Relaxed surfaces of MgV2O5 (Cmcm)

Miller indices refer to the conventional cell with roughly a = 3.7 Å, b = 10.2 Å, c = 11.2 Å. A slab's termination, or an adsorbate's site, needn't be the most stable one. Unless it was free, the lattice is the bulk crystal's, which may come from another functional.

A (023) slab with OH added as an adsorbate (1 H, 12 Mg, 61 O and 24 V atoms, net moment 1 μB), relaxed in r2SCAN+U with the first 32 atoms held:
98
Lattice="7.3453 0 0 1.8513 18.6005 0 0 0 22.255" pbc="T T F"
O 1.843 13.861 5.917
O 5.524 14.101 5.922
O 3.682 18.096 6.026
O 7.358 18.113 6.028
O 3.772 5.548 6.225
O 7.268 5.552 6.206
V 1.858 4.95 6.338
O 1.842 3.249 6.355
O 5.498 3.323 6.523
V 5.542 5 6.521
V 1.945 17.705 6.56
V 5.617 17.687 6.562
O 3.682 8.523 6.743
O 7.351 8.535 6.749
O 1.841 11.21 6.683
O 5.515 11.223 6.711
Mg 1.844 1.435 6.954
Mg 5.51 1.427 6.979
Mg 3.729 10.573 7.121
Mg 7.301 10.581 7.129
V 5.515 13.063 7.133
V 1.842 12.908 7.177
O 3.669 0.8 7.429
O 7.342 0.808 7.43
V 3.671 7.075 7.48
V 7.358 7.09 7.488
O 1.835 6.448 7.657
O 3.632 12.754 7.744
O 5.517 6.444 7.792
O 7.399 12.757 7.752
O 1.837 16.627 7.763
O 5.525 16.642 7.791
O 1.847 14.022 8.905
O 5.523 14.012 8.95
O 1.844 1.591 9.104
O 5.515 1.601 9.123
O 3.659 10.097 9.069
O 7.376 10.097 9.073
V 3.683 0.941 9.373
V 7.35 0.95 9.368
O 3.656 7.221 9.449
O 7.366 7.222 9.457
V 3.682 13.608 9.473
V 7.362 13.606 9.479
O 1.84 4.513 9.625
O 5.527 4.539 9.708
Mg 1.848 16.039 9.753
Mg 5.521 16.033 9.783
Mg 1.842 6.559 9.978
Mg 5.505 6.593 10.001
O 1.852 18.103 10.093
O 5.531 18.1 10.113
V 3.671 9.018 10.275
V 7.36 9.021 10.28
O 3.687 15.409 10.302
O 7.355 15.404 10.305
V 1.835 3.07 10.365
V 5.507 3.081 10.425
O 3.665 2.422 10.631
O 7.348 2.42 10.633
O 3.651 12.522 10.676
O 7.391 12.517 10.679
O 5.516 8.61 10.825
O 1.844 8.629 10.854
O 1.826 6.011 11.959
O 5.371 5.985 12.017
O 3.649 9.86 12.017
O 7.397 9.876 12.016
O 1.844 16.18 11.967
O 5.527 16.153 12.084
O 1.838 3.182 12.301
O 5.513 3.201 12.34
V 3.685 15.544 12.271
V 7.355 15.528 12.267
V 5.526 9.59 12.616
V 1.851 9.718 12.576
Mg 3.723 12.072 12.617
Mg 7.321 12.059 12.616
Mg 3.689 2.574 12.769
Mg 7.319 2.571 12.755
O 5.519 11.409 13.008
O 3.667 14.095 13.01
O 7.369 14.082 13.009
V 1.707 4.89 13.131
O 1.853 11.417 13.062
O 7.369 0.682 13.242
V 1.815 17.612 13.248
V 5.366 5.061 13.34
O 3.654 0.758 13.384
V 5.499 17.662 13.407
O 3.593 17.056 13.527
O 3.655 4.487 13.617
O 7.349 4.486 13.644
O 7.432 17.057 13.552
O 1.843 8.774 13.84
O 5.547 8.591 13.894
H 5.553 7.193 14.384
O 5.51 6.187 14.621

A (023) slab with O added as an adsorbate (12 Mg, 61 O and 24 V atoms, net moment 2 μB), relaxed in r2SCAN+U with the first 32 atoms held:
97
Lattice="7.3453 0 0 1.8513 18.6005 0 0 0 22.255" pbc="T T F"
O 1.843 13.861 5.917
O 5.524 14.101 5.922
O 3.682 18.096 6.026
O 7.358 18.113 6.028
O 3.772 5.548 6.225
O 7.268 5.552 6.206
V 1.858 4.95 6.338
O 1.842 3.249 6.355
O 5.498 3.323 6.523
V 5.542 5 6.521
V 1.945 17.705 6.56
V 5.617 17.687 6.562
O 3.682 8.523 6.743
O 7.351 8.535 6.749
O 1.841 11.21 6.683
O 5.515 11.223 6.711
Mg 1.844 1.435 6.954
Mg 5.51 1.427 6.979
Mg 3.729 10.573 7.121
Mg 7.301 10.581 7.129
V 5.515 13.063 7.133
V 1.842 12.908 7.177
O 3.669 0.8 7.429
O 7.342 0.808 7.43
V 3.671 7.075 7.48
V 7.358 7.09 7.488
O 1.835 6.448 7.657
O 3.632 12.754 7.744
O 5.517 6.444 7.792
O 7.399 12.757 7.752
O 1.837 16.627 7.763
O 5.525 16.642 7.791
O 1.847 14.007 8.902
O 5.521 14.022 8.95
O 1.843 1.555 9.097
O 5.518 1.57 9.117
O 3.642 10.096 9.069
O 7.391 10.102 9.076
V 3.686 0.936 9.371
V 7.349 0.927 9.375
O 1.818 4.482 9.549
O 3.659 7.244 9.461
O 7.362 7.247 9.466
V 3.679 13.612 9.465
V 7.363 13.617 9.474
O 5.537 4.517 9.66
Mg 5.521 16.044 9.771
Mg 1.847 16.07 9.762
Mg 1.841 6.486 9.959
Mg 5.506 6.519 10.081
O 1.852 18.084 10.123
O 5.534 18.096 10.125
V 1.826 3.056 10.337
V 3.668 9.019 10.271
V 7.36 9.021 10.274
O 3.661 15.4 10.298
O 7.38 15.408 10.3
V 5.517 3.07 10.414
O 3.663 2.426 10.589
O 7.352 2.399 10.605
O 3.669 12.514 10.664
O 7.367 12.521 10.677
O 5.514 8.703 10.849
O 1.843 8.696 10.887
O 1.848 6.03 11.899
O 5.438 6.09 12.025
O 3.676 9.894 12.034
O 7.353 9.884 12.037
O 5.513 16.155 11.953
O 1.856 16.151 12.087
O 1.835 3.144 12.248
O 5.524 3.152 12.297
V 3.674 15.537 12.262
V 7.362 15.562 12.268
V 1.842 9.729 12.568
V 5.516 9.742 12.554
Mg 3.675 12.135 12.593
Mg 7.357 12.161 12.609
Mg 3.693 2.622 12.729
Mg 7.324 2.584 12.777
O 1.84 11.439 13.027
O 5.519 11.457 12.992
O 3.68 14.092 13.023
O 7.348 14.117 13.037
V 1.727 4.881 13.077
O 3.677 0.695 13.198
V 5.474 17.638 13.206
O 7.362 0.761 13.401
V 5.378 5.103 13.371
V 1.829 17.677 13.404
O 3.761 17.056 13.535
O 7.26 17.079 13.488
O 3.607 4.465 13.561
O 7.413 4.477 13.624
O 1.843 8.818 13.845
O 5.513 8.877 13.855
O 5.496 6.01 14.661

A (023) slab with O added as an adsorbate (12 Mg, 61 O and 24 V atoms), relaxed in r2SCAN+U with the first 32 atoms held:
97
Lattice="7.3453 0 0 1.8513 18.6005 0 0 0 22.255" pbc="T T F"
O 1.843 13.861 5.917
O 5.524 14.101 5.922
O 3.682 18.096 6.026
O 7.358 18.113 6.028
O 3.772 5.548 6.225
O 7.268 5.552 6.206
V 1.858 4.95 6.338
O 1.842 3.249 6.355
O 5.498 3.323 6.523
V 5.542 5 6.521
V 1.945 17.705 6.56
V 5.617 17.687 6.562
O 3.682 8.523 6.743
O 7.351 8.535 6.749
O 1.841 11.21 6.683
O 5.515 11.223 6.711
Mg 1.844 1.435 6.954
Mg 5.51 1.427 6.979
Mg 3.729 10.573 7.121
Mg 7.301 10.581 7.129
V 5.515 13.063 7.133
V 1.842 12.908 7.177
O 3.669 0.8 7.429
O 7.342 0.808 7.43
V 3.671 7.075 7.48
V 7.358 7.09 7.488
O 1.835 6.448 7.657
O 3.632 12.754 7.744
O 5.517 6.444 7.792
O 7.399 12.757 7.752
O 1.837 16.627 7.763
O 5.525 16.642 7.791
O 1.846 14.015 8.908
O 5.522 14.014 8.944
O 1.845 1.559 9.094
O 5.516 1.573 9.119
O 3.643 10.098 9.071
O 7.383 10.1 9.075
V 3.686 0.929 9.375
V 7.35 0.939 9.369
O 3.661 7.245 9.462
O 7.363 7.246 9.468
V 3.684 13.618 9.466
V 7.358 13.614 9.472
O 1.841 4.491 9.553
O 5.52 4.519 9.667
Mg 1.846 16.062 9.753
Mg 5.52 16.057 9.783
Mg 1.843 6.492 9.968
Mg 5.506 6.52 10.088
O 1.853 18.094 10.115
O 5.534 18.09 10.131
V 1.838 3.061 10.333
V 3.669 9.019 10.271
V 7.358 9.021 10.275
O 3.686 15.409 10.295
O 7.353 15.403 10.3
V 5.508 3.07 10.418
O 3.663 2.415 10.596
O 7.355 2.415 10.596
O 3.669 12.523 10.669
O 7.37 12.515 10.673
O 1.841 8.694 10.885
O 5.514 8.699 10.853
O 1.841 6.034 11.911
O 5.448 6.084 12.033
O 3.675 9.891 12.033
O 7.352 9.892 12.038
O 1.84 16.168 11.96
O 5.524 16.143 12.074
O 1.838 3.154 12.242
O 5.522 3.144 12.3
V 7.35 15.542 12.261
V 3.682 15.557 12.266
V 1.843 9.726 12.568
V 5.512 9.744 12.556
Mg 7.356 12.141 12.6
Mg 3.672 12.155 12.6
Mg 7.331 2.597 12.743
Mg 3.69 2.608 12.759
O 1.844 11.435 13.027
O 5.512 11.459 12.995
O 3.661 14.11 13.029
O 7.365 14.099 13.027
V 1.73 4.882 13.085
O 7.384 0.687 13.223
V 1.805 17.63 13.225
O 3.644 0.769 13.366
V 5.38 5.101 13.382
V 5.491 17.685 13.384
O 3.591 17.059 13.5
O 7.425 17.07 13.526
O 3.609 4.47 13.566
O 7.415 4.462 13.634
O 1.842 8.816 13.844
O 5.511 8.879 13.857
O 5.506 6.012 14.668

A (023) slab (12 Mg, 60 O and 24 V atoms, net moment 2 μB), relaxed in r2SCAN+U with the first 32 atoms held:
96
Lattice="7.3453 0 0 1.8513 18.6005 0 0 0 22.255" pbc="T T F"
O 1.843 13.861 5.917
O 5.524 14.101 5.922
O 3.682 18.096 6.026
O 7.358 18.113 6.028
O 3.772 5.548 6.225
O 7.268 5.552 6.206
V 1.858 4.95 6.338
O 1.842 3.249 6.355
O 5.498 3.323 6.523
V 5.542 5 6.521
V 1.945 17.705 6.56
V 5.617 17.687 6.562
O 3.682 8.523 6.743
O 7.351 8.535 6.749
O 1.841 11.21 6.683
O 5.515 11.223 6.711
Mg 1.844 1.435 6.954
Mg 5.51 1.427 6.979
Mg 3.729 10.573 7.121
Mg 7.301 10.581 7.129
V 5.515 13.063 7.133
V 1.842 12.908 7.177
O 3.669 0.8 7.429
O 7.342 0.808 7.43
V 3.671 7.075 7.48
V 7.358 7.09 7.488
O 1.835 6.448 7.657
O 3.632 12.754 7.744
O 5.517 6.444 7.792
O 7.399 12.757 7.752
O 1.837 16.627 7.763
O 5.525 16.642 7.791
O 1.848 14.004 8.914
O 5.522 14.031 8.945
O 1.84 1.607 9.109
O 5.516 1.594 9.117
O 3.643 10.095 9.066
O 7.385 10.105 9.071
V 7.357 0.944 9.373
V 3.675 0.952 9.368
O 3.666 7.214 9.448
O 7.359 7.219 9.448
V 3.685 13.6 9.476
V 7.358 13.606 9.484
O 1.825 4.525 9.648
O 5.517 4.519 9.665
Mg 1.848 16.038 9.759
Mg 5.521 16.017 9.77
Mg 1.84 6.596 9.987
Mg 5.513 6.601 9.997
O 1.865 18.099 10.1
O 5.515 18.11 10.099
V 3.666 9.021 10.276
V 7.358 9.024 10.276
O 3.664 15.404 10.307
O 7.378 15.413 10.309
V 1.826 3.084 10.382
V 5.507 3.072 10.387
O 3.667 2.431 10.638
O 7.342 2.419 10.646
O 3.704 12.522 10.682
O 7.334 12.527 10.691
O 1.839 8.596 10.829
O 5.513 8.619 10.825
O 1.849 5.979 11.971
O 5.511 6.002 11.991
O 3.728 9.873 12.008
O 7.307 9.864 12.01
O 5.516 16.186 11.962
O 1.854 16.172 12.101
O 1.841 3.221 12.326
O 5.514 3.217 12.325
V 3.677 15.534 12.268
V 7.361 15.551 12.276
V 1.846 9.564 12.637
V 5.518 9.717 12.57
Mg 3.632 12.043 12.626
Mg 7.403 12.056 12.634
Mg 3.668 2.594 12.774
Mg 7.343 2.59 12.802
O 1.843 11.409 13.046
O 3.694 14.089 13.005
O 7.34 14.104 13.013
O 5.519 11.414 13.07
O 3.683 0.701 13.235
V 1.743 4.932 13.196
V 5.414 4.922 13.195
V 5.49 17.625 13.236
O 7.341 0.774 13.4
V 1.829 17.674 13.418
O 7.261 17.078 13.53
O 3.765 17.072 13.552
O 3.68 4.511 13.732
O 7.347 4.525 13.725
O 5.513 8.759 13.826
O 1.842 8.537 13.857

A (023) slab with O2H added as an adsorbate (1 H, 12 Mg, 62 O and 24 V atoms, net moment 1 μB), relaxed in r2SCAN+U with the first 32 atoms held:
99
Lattice="7.3453 0 0 1.8513 18.6005 0 0 0 22.255" pbc="T T F"
O 1.843 13.861 5.917
O 5.524 14.101 5.922
O 3.682 18.096 6.026
O 7.358 18.113 6.028
O 3.772 5.548 6.225
O 7.268 5.552 6.206
V 1.858 4.95 6.338
O 1.842 3.249 6.355
O 5.498 3.323 6.523
V 5.542 5 6.521
V 1.945 17.705 6.56
V 5.617 17.687 6.562
O 3.682 8.523 6.743
O 7.351 8.535 6.749
O 1.841 11.21 6.683
O 5.515 11.223 6.711
Mg 1.844 1.435 6.954
Mg 5.51 1.427 6.979
Mg 3.729 10.573 7.121
Mg 7.301 10.581 7.129
V 5.515 13.063 7.133
V 1.842 12.908 7.177
O 3.669 0.8 7.429
O 7.342 0.808 7.43
V 3.671 7.075 7.48
V 7.358 7.09 7.488
O 1.835 6.448 7.657
O 3.632 12.754 7.744
O 5.517 6.444 7.792
O 7.399 12.757 7.752
O 1.837 16.627 7.763
O 5.525 16.642 7.791
O 1.848 14.009 8.9
O 5.521 14.021 8.951
O 1.843 1.554 9.099
O 5.518 1.569 9.116
O 3.645 10.092 9.076
O 7.379 10.1 9.076
V 3.684 0.935 9.371
V 7.351 0.927 9.374
O 3.66 7.249 9.464
O 7.363 7.249 9.469
V 3.678 13.612 9.465
V 7.364 13.621 9.473
O 1.826 4.486 9.55
O 5.528 4.506 9.649
Mg 5.52 16.045 9.769
Mg 1.846 16.073 9.762
Mg 1.842 6.48 9.987
Mg 5.507 6.508 10.06
O 1.852 18.085 10.125
O 5.535 18.093 10.122
V 1.829 3.059 10.339
V 3.666 9.017 10.278
V 7.357 9.022 10.275
O 3.66 15.4 10.298
O 7.378 15.412 10.298
V 5.514 3.063 10.408
O 3.67 2.422 10.59
O 7.347 2.401 10.601
O 3.664 12.511 10.664
O 7.374 12.522 10.674
O 1.837 8.701 10.891
O 5.514 8.713 10.865
O 1.861 6.033 11.914
O 5.463 6.087 12.009
O 7.345 9.901 12.033
O 5.509 16.164 11.953
O 3.678 9.882 12.056
O 1.855 16.15 12.086
O 1.835 3.138 12.234
O 5.523 3.169 12.3
V 3.674 15.542 12.261
V 7.358 15.567 12.267
V 1.831 9.731 12.571
V 5.515 9.756 12.553
Mg 3.664 12.147 12.591
Mg 7.359 12.172 12.602
Mg 3.681 2.636 12.756
Mg 7.337 2.586 12.785
O 1.836 11.445 13.017
O 5.514 11.463 12.984
O 3.684 14.096 13.024
O 7.338 14.121 13.036
V 1.751 4.88 13.104
O 3.686 0.697 13.187
V 5.467 17.641 13.214
V 5.443 5.02 13.282
O 7.356 0.758 13.393
V 1.824 17.675 13.403
O 3.757 17.056 13.54
O 7.257 17.075 13.488
O 3.581 4.458 13.592
O 7.442 4.446 13.651
O 1.799 8.836 13.859
O 5.553 8.899 13.872
O 5.374 5.86 14.896
H 6.326 7.454 15.061
O 6.609 6.538 15.211

A (023) slab with O2H added as an adsorbate (1 H, 12 Mg, 62 O and 24 V atoms, net moment 1 μB), relaxed in r2SCAN+U with the first 32 atoms held:
99
Lattice="7.3453 0 0 1.8513 18.6005 0 0 0 22.255" pbc="T T F"
O 1.843 13.861 5.917
O 5.524 14.101 5.922
O 3.682 18.096 6.026
O 7.358 18.113 6.028
O 3.772 5.548 6.225
O 7.268 5.552 6.206
V 1.858 4.95 6.338
O 1.842 3.249 6.355
O 5.498 3.323 6.523
V 5.542 5 6.521
V 1.945 17.705 6.56
V 5.617 17.687 6.562
O 3.682 8.523 6.743
O 7.351 8.535 6.749
O 1.841 11.21 6.683
O 5.515 11.223 6.711
Mg 1.844 1.435 6.954
Mg 5.51 1.427 6.979
Mg 3.729 10.573 7.121
Mg 7.301 10.581 7.129
V 5.515 13.063 7.133
V 1.842 12.908 7.177
O 3.669 0.8 7.429
O 7.342 0.808 7.43
V 3.671 7.075 7.48
V 7.358 7.09 7.488
O 1.835 6.448 7.657
O 3.632 12.754 7.744
O 5.517 6.444 7.792
O 7.399 12.757 7.752
O 1.837 16.627 7.763
O 5.525 16.642 7.791
O 1.847 14.006 8.903
O 5.522 14.021 8.951
O 1.841 1.544 9.103
O 5.515 1.589 9.114
O 3.673 10.094 9.071
O 7.353 10.101 9.078
V 3.688 0.937 9.371
V 7.342 0.93 9.375
O 1.817 4.47 9.524
O 3.664 7.241 9.46
O 7.364 7.247 9.462
V 3.68 13.611 9.467
V 7.362 13.615 9.477
O 5.524 4.528 9.689
Mg 5.521 16.042 9.771
Mg 1.845 16.068 9.761
Mg 1.842 6.477 9.931
Mg 5.512 6.537 10.103
O 1.835 18.086 10.121
O 5.547 18.095 10.121
V 1.823 3.054 10.328
V 3.673 9.016 10.272
V 7.353 9.02 10.276
O 3.66 15.401 10.299
O 7.379 15.407 10.302
V 5.512 3.075 10.424
O 3.67 2.423 10.598
O 7.339 2.404 10.608
O 3.671 12.515 10.669
O 7.367 12.52 10.681
O 1.841 8.721 10.865
O 5.513 8.657 10.871
O 1.861 6.057 11.855
O 3.679 9.89 12.034
O 7.348 9.881 12.039
O 5.511 16.157 11.956
O 5.499 6.025 12.066
O 1.854 16.155 12.09
O 1.826 3.146 12.221
O 5.522 3.179 12.335
V 3.672 15.536 12.263
V 7.361 15.56 12.27
V 1.84 9.727 12.56
V 5.515 9.719 12.569
Mg 3.678 12.125 12.6
Mg 7.349 12.149 12.614
Mg 3.671 2.619 12.747
Mg 7.341 2.603 12.8
V 1.765 4.905 13.046
O 1.839 11.438 13.024
O 5.516 11.438 13.015
O 3.68 14.09 13.022
O 7.344 14.114 13.035
O 3.678 0.694 13.198
V 5.472 17.635 13.211
V 5.385 4.984 13.346
O 7.359 0.77 13.402
V 1.826 17.683 13.403
O 3.758 17.057 13.538
O 7.26 17.078 13.491
O 3.554 4.466 13.55
O 7.507 4.488 13.701
O 1.843 8.808 13.832
O 5.51 8.831 13.859
O 5.422 5.782 15.037
O 5.592 4.407 15.469
H 6.564 4.365 15.53

A (023) slab with O2H added as an adsorbate (1 H, 12 Mg, 62 O and 24 V atoms, net moment 1 μB), relaxed in r2SCAN+U with the first 32 atoms held:
99
Lattice="7.3453 0 0 1.8513 18.6005 0 0 0 22.255" pbc="T T F"
O 1.843 13.861 5.917
O 5.524 14.101 5.922
O 3.682 18.096 6.026
O 7.358 18.113 6.028
O 3.772 5.548 6.225
O 7.268 5.552 6.206
V 1.858 4.95 6.338
O 1.842 3.249 6.355
O 5.498 3.323 6.523
V 5.542 5 6.521
V 1.945 17.705 6.56
V 5.617 17.687 6.562
O 3.682 8.523 6.743
O 7.351 8.535 6.749
O 1.841 11.21 6.683
O 5.515 11.223 6.711
Mg 1.844 1.435 6.954
Mg 5.51 1.427 6.979
Mg 3.729 10.573 7.121
Mg 7.301 10.581 7.129
V 5.515 13.063 7.133
V 1.842 12.908 7.177
O 3.669 0.8 7.429
O 7.342 0.808 7.43
V 3.671 7.075 7.48
V 7.358 7.09 7.488
O 1.835 6.448 7.657
O 3.632 12.754 7.744
O 5.517 6.444 7.792
O 7.399 12.757 7.752
O 1.837 16.627 7.763
O 5.525 16.642 7.791
O 1.847 14.031 8.899
O 5.522 14.016 8.949
O 1.845 1.589 9.105
O 5.514 1.611 9.117
O 3.662 10.094 9.069
O 7.369 10.097 9.07
V 3.684 0.937 9.37
V 7.35 0.956 9.365
O 3.66 7.217 9.456
O 7.364 7.22 9.458
V 3.679 13.614 9.47
V 7.364 13.613 9.475
O 1.852 4.514 9.62
O 5.505 4.55 9.737
Mg 1.846 16.043 9.751
Mg 5.52 16.03 9.782
Mg 1.84 6.567 9.983
Mg 5.509 6.606 10.044
O 1.846 18.109 10.088
O 5.536 18.098 10.111
V 3.67 9.019 10.278
V 7.357 9.024 10.28
O 3.684 15.417 10.302
O 7.355 15.411 10.307
V 1.841 3.073 10.36
V 5.501 3.08 10.422
O 3.67 2.412 10.632
O 7.345 2.432 10.629
O 3.637 12.53 10.672
O 7.403 12.527 10.676
O 5.515 8.606 10.832
O 1.841 8.63 10.854
O 1.808 6.001 11.96
O 3.642 9.874 12.015
O 7.4 9.905 11.999
O 1.841 16.196 11.97
O 5.473 5.995 12.101
O 5.526 16.155 12.09
O 1.856 3.173 12.289
V 3.681 15.55 12.273
V 7.354 15.534 12.268
O 5.503 3.176 12.357
V 5.529 9.631 12.609
V 1.847 9.734 12.573
Mg 3.714 12.085 12.614
Mg 7.324 12.072 12.613
Mg 7.339 2.546 12.742
Mg 3.674 2.536 12.771
O 5.516 11.456 12.987
O 3.652 14.101 13.01
O 7.377 14.091 13.01
V 1.699 4.882 13.136
O 1.85 11.431 13.066
O 7.387 0.664 13.226
V 5.372 4.945 13.331
V 1.802 17.598 13.271
O 3.648 0.738 13.406
V 5.49 17.641 13.435
O 3.589 17.04 13.548
O 7.368 4.412 13.619
O 3.656 4.492 13.63
O 7.428 17.043 13.582
O 1.821 8.79 13.837
O 5.585 8.68 13.907
H 6.332 7.522 14.653
O 5.614 5.807 14.871
O 6.69 6.675 15.07
